Relaxed structures: β-In0.25Ga1.75O3/β-Al0.5In0.5GaO3 on β-Al1.5In0.5O3(010)

Each layer is strained to the substrate's lattice, and an alloy is one ordered cell. In a superlattice, the layers' middles were held while the interfaces relaxed.

Bulk beta-In0.25Ga1.75O3, strained in its (010) plane (In0.25Ga1.75O3), relaxed in r2SCAN:
{"group": "Pm", "cell": {"a": 5.772, "b": 3.113, "c": 12.283, "beta": 103.02}, "sites": [["Ga", "1a", 0.2011, 0, 0.9088], ["Ga", "1a", 0.321, 0, 0.6639], ["Ga", "1a", 0.7834, 0, 0.0821], ["Ga", "1b", 0.2157, 0.5, 0.4189], ["Ga", "1b", 0.2968, 0.5, 0.152], ["Ga", "1b", 0.6856, 0.5, 0.8411], ["Ga", "1b", 0.8068, 0.5, 0.6008], ["In", "1a", 0.6854, 0, 0.3412], ["O", "1a", 0.0968, 0, 0.1551], ["O", "1a", 0.2685, 0, 0.5018], ["O", "1a", 0.438, 0, 0.8283], ["O", "1a", 0.5452, 0, 0.161], ["O", "1a", 0.7599, 0, 0.5186], ["O", "1a", 0.8884, 0, 0.8337], ["O", "1b", 0.1209, 0.5, 0.6693], ["O", "1b", 0.2459, 0.5, 0.991], ["O", "1b", 0.4174, 0.5, 0.3213], ["O", "1b", 0.5658, 0.5, 0.6775], ["O", "1b", 0.7393, 0.5, 0.9999], ["O", "1b", 0.9181, 0.5, 0.3335]]}

A superlattice of the two layers (7 Al, 39 Ga, 10 In and 84 O atoms), relaxed in r2SCAN:
140
Lattice="5.772 0 0 -2.7664 11.9674 0 0 0 21.8679" pbc="T T T"
Ga 4.312 0.988 0.044
In 2.999 4.045 0.004
O 0.164 5.992 0.033
Ga -1.34 10.909 0.044
O 0.162 1.844 0.086
O 2.695 1.905 0.068
O 0.259 9.954 0.055
O 2.803 10.07 0.079
O -1.209 8.034 1.414
Ga 0.075 4.923 1.548
Ga 2.978 7.173 1.513
O 1.462 8.215 1.489
Al 1.321 1.801 1.603
O 1.5 3.751 1.567
O 4.336 3.959 1.578
Al 1.656 10.132 1.597
O -1.306 11.933 1.576
O 1.522 11.957 1.585
Ga 4.322 1.002 3.133
O 0.195 1.825 3.145
O 2.684 1.894 3.126
In 2.964 4.054 3.128
O 2.927 6.204 3.103
In 0.027 7.942 3.096
O 0.316 10.074 3.133
O 2.81 10.098 3.137
Ga -1.332 10.959 3.139
O 0.169 5.828 3.157
O 4.313 0.034 4.703
Al 1.306 1.78 4.703
O 1.495 3.707 4.703
O 4.301 3.893 4.703
Ga 0.048 4.836 4.703
Ga 2.957 7.132 4.703
O -1.296 8.074 4.703
O 1.511 8.26 4.703
Al 1.7 10.187 4.703
O -1.307 11.934 4.703
Ga 4.327 1.002 6.271
O 0.196 1.833 6.271
O 2.681 1.876 6.271
In 2.958 4.013 6.271
O 0.129 5.813 6.271
O 2.876 6.154 6.271
In 0.048 7.954 6.271
O 0.325 10.092 6.271
O 2.81 10.134 6.271
Ga -1.321 10.965 6.271
O 4.303 0.009 7.828
Al 1.317 1.787 7.819
O 1.503 3.717 7.839
O 4.298 3.912 7.837
Ga 0.054 4.837 7.834
Ga 2.957 7.144 7.842
O 1.495 8.252 7.849
Al 1.69 10.162 7.822
O -1.31 11.928 7.841
O -1.293 8.09 7.854
O 0.155 1.842 9.334
Ga 4.303 0.982 9.386
O 2.689 1.902 9.354
In 2.973 4.058 9.413
O 0.159 5.834 9.38
O 2.925 6.209 9.437
O 0.312 10.07 9.413
O 2.796 10.084 9.4
Ga -1.343 10.934 9.389
In 0.022 7.94 9.455
Ga 1.272 1.806 10.936
Al 1.646 10.131 10.94
O 4.29 -0.001 10.955
O 1.516 3.808 10.979
O 4.346 3.944 10.965
Ga 0.065 4.942 10.992
Ga 2.972 7.174 11.026
O -1.31 11.884 10.966
O -1.219 8.042 11.132
O 1.455 8.214 11.056
Ga 4.296 0.97 12.514
O 0.125 1.861 12.516
O 2.699 1.908 12.537
In 3.009 4.043 12.541
O 0.153 6.002 12.51
O 0.258 9.952 12.488
O 2.789 10.061 12.466
Ga -1.35 10.886 12.511
O 2.919 6.164 12.556
Ga 0.036 7.976 12.578
O 4.267 0.009 14.087
Ga 1.288 1.808 14.078
O 1.516 3.841 14.09
O 4.382 3.996 14.09
Ga 0.091 5.016 14.08
Ga 2.998 7.18 14.09
O -1.158 8.018 14.103
O 1.401 8.122 14.079
Ga 1.647 10.088 14.062
O -1.329 11.853 14.083
Ga 4.294 0.983 15.643
O 0.13 1.857 15.643
O 2.701 1.927 15.643
In 3.012 4.084 15.643
O 0.161 6.005 15.643
O 2.951 6.206 15.643
Ga 0.016 7.945 15.643
O 0.237 9.912 15.643
O 2.822 9.977 15.643
Ga -1.353 10.876 15.643
O 4.268 -0.001 17.199
Ga 1.292 1.819 17.199
O 1.52 3.846 17.199
O 4.377 3.991 17.199
Ga 0.086 5.013 17.199
Ga 2.995 7.19 17.199
O -1.154 8.01 17.199
O 1.391 8.108 17.199
Ga 1.631 10.066 17.199
O -1.322 11.86 17.199
Ga 0.019 7.957 18.748
Ga 4.294 0.983 18.761
O 0.133 1.852 18.768
O 2.701 1.926 18.762
In 3.012 4.072 18.76
O 0.165 6.008 18.763
O 2.948 6.2 18.752
O 0.24 9.918 18.766
O 2.819 9.992 18.774
Ga -1.35 10.886 18.766
O 4.274 0.028 20.333
Ga 1.274 1.809 20.349
O 1.512 3.831 20.32
O 4.378 3.987 20.322
Ga 0.086 5.017 20.324
Ga 3 7.178 20.309
O -1.151 8.008 20.298
O 1.407 8.129 20.329
O -1.319 11.862 20.328
Ga 1.652 10.099 20.356
O 2.922 6.165 21.848
Ga 0.039 7.974 21.827
